Relaxed crystal structures

Cs2BeS2 (Ibam), relaxed in HSEsol:
{"group": "Ibam", "cell": {"a": 7.143, "b": 13.567, "c": 5.888}, "sites": [["Cs", "8j", 0.175, 0.3517, 0], ["Be", "4a", 0, 0, 0.25], ["S", "8j", 0.1529, 0.0848, 0]]}

Na2SiN2 (Ibam), relaxed in HSEsol:
{"group": "Ibam", "cell": {"a": 5.443, "b": 9.343, "c": 4.796}, "sites": [["Na", "8j", 0.1149, 0.3433, 0], ["Si", "4a", 0, 0, 0.25], ["N", "8j", 0.1745, 0.0926, 0]]}

Na2GeN2 (Ibam), relaxed in HSEsol:
{"group": "Ibam", "cell": {"a": 5.605, "b": 9.289, "c": 5.18}, "sites": [["Na", "8j", 0.1051, 0.3448, 0], ["Ge", "4a", 0, 0, 0.25], ["N", "8j", 0.1846, 0.0949, 0]]}

Ca2BeN2 (Ibam), relaxed in HSEsol:
{"group": "Ibam", "cell": {"a": 5.221, "b": 9.668, "c": 4.715}, "sites": [["Ca", "8j", 0.1792, 0.3561, 0], ["Be", "4a", 0, 0, 0.25], ["N", "8j", 0.19, 0.1002, 0]]}

CaBe2N2 (I4/mcm), relaxed in HSEsol:
{"group": "I4/mcm", "cell": {"a": 5.505, "c": 6.74}, "sites": [["Ca", "4a", 0, 0, 0.25], ["Be", "8h", 0.1258, 0.6258, 0], ["N", "8h", 0.3304, 0.8304, 0]]}

Mg2BeN2 (Ibam), relaxed in HSEsol:
{"group": "Ibam", "cell": {"a": 4.839, "b": 8.396, "c": 4.407}, "sites": [["Mg", "8j", 0.1577, 0.3531, 0], ["Be", "4a", 0, 0, 0.25], ["N", "8j", 0.2162, 0.1073, 0]]}

Mg2SiC2 (Ibam), relaxed in HSEsol:
{"group": "Ibam", "cell": {"a": 5.365, "b": 8.453, "c": 5.1}, "sites": [["Mg", "8j", 0.1211, 0.3473, 0], ["Si", "4a", 0, 0, 0.25], ["C", "8j", 0.2115, 0.0981, 0]]}

Na2TiN2 (Ibam), relaxed in HSEsol:
{"group": "Ibam", "cell": {"a": 5.591, "b": 9.461, "c": 5.42}, "sites": [["Na", "8j", 0.0939, 0.3408, 0], ["Ti", "4a", 0, 0, 0.25], ["N", "8j", 0.1794, 0.0952, 0]]}

Na2GeN2 (I-42d), relaxed in HSEsol:
{"group": "I-42d", "cell": {"a": 5.409, "c": 8.376}, "sites": [["Na", "8d", 0.578, 0.25, 0.125], ["Ge", "4a", 0, 0, 0], ["N", "8d", 0.1438, 0.25, 0.125]]}

Na2GeN2 (P-4m2), relaxed in HSEsol:
{"group": "P-4m2", "cell": {"a": 3.105, "c": 5.992}, "sites": [["Na", "2g", 0, 0.5, 0.6412], ["Ge", "1a", 0, 0, 0], ["N", "2g", 0, 0.5, 0.1877]]}

Na2TiN2 (I-42d), relaxed in HSEsol:
{"group": "I-42d", "cell": {"a": 5.516, "c": 8.62}, "sites": [["Na", "8d", 0.572, 0.25, 0.125], ["Ti", "4a", 0, 0, 0], ["N", "8d", 0.1425, 0.25, 0.125]]}

Na2TiN2 (P42/mcm), relaxed in HSEsol:
{"group": "P4_2/mcm", "cell": {"a": 5.772, "c": 5.425}, "sites": [["Na", "4e", 0, 0.5, 0.25], ["Ti", "2b", 0, 0, 0.25], ["N", "4i", 0.1653, 0.1653, 0]]}
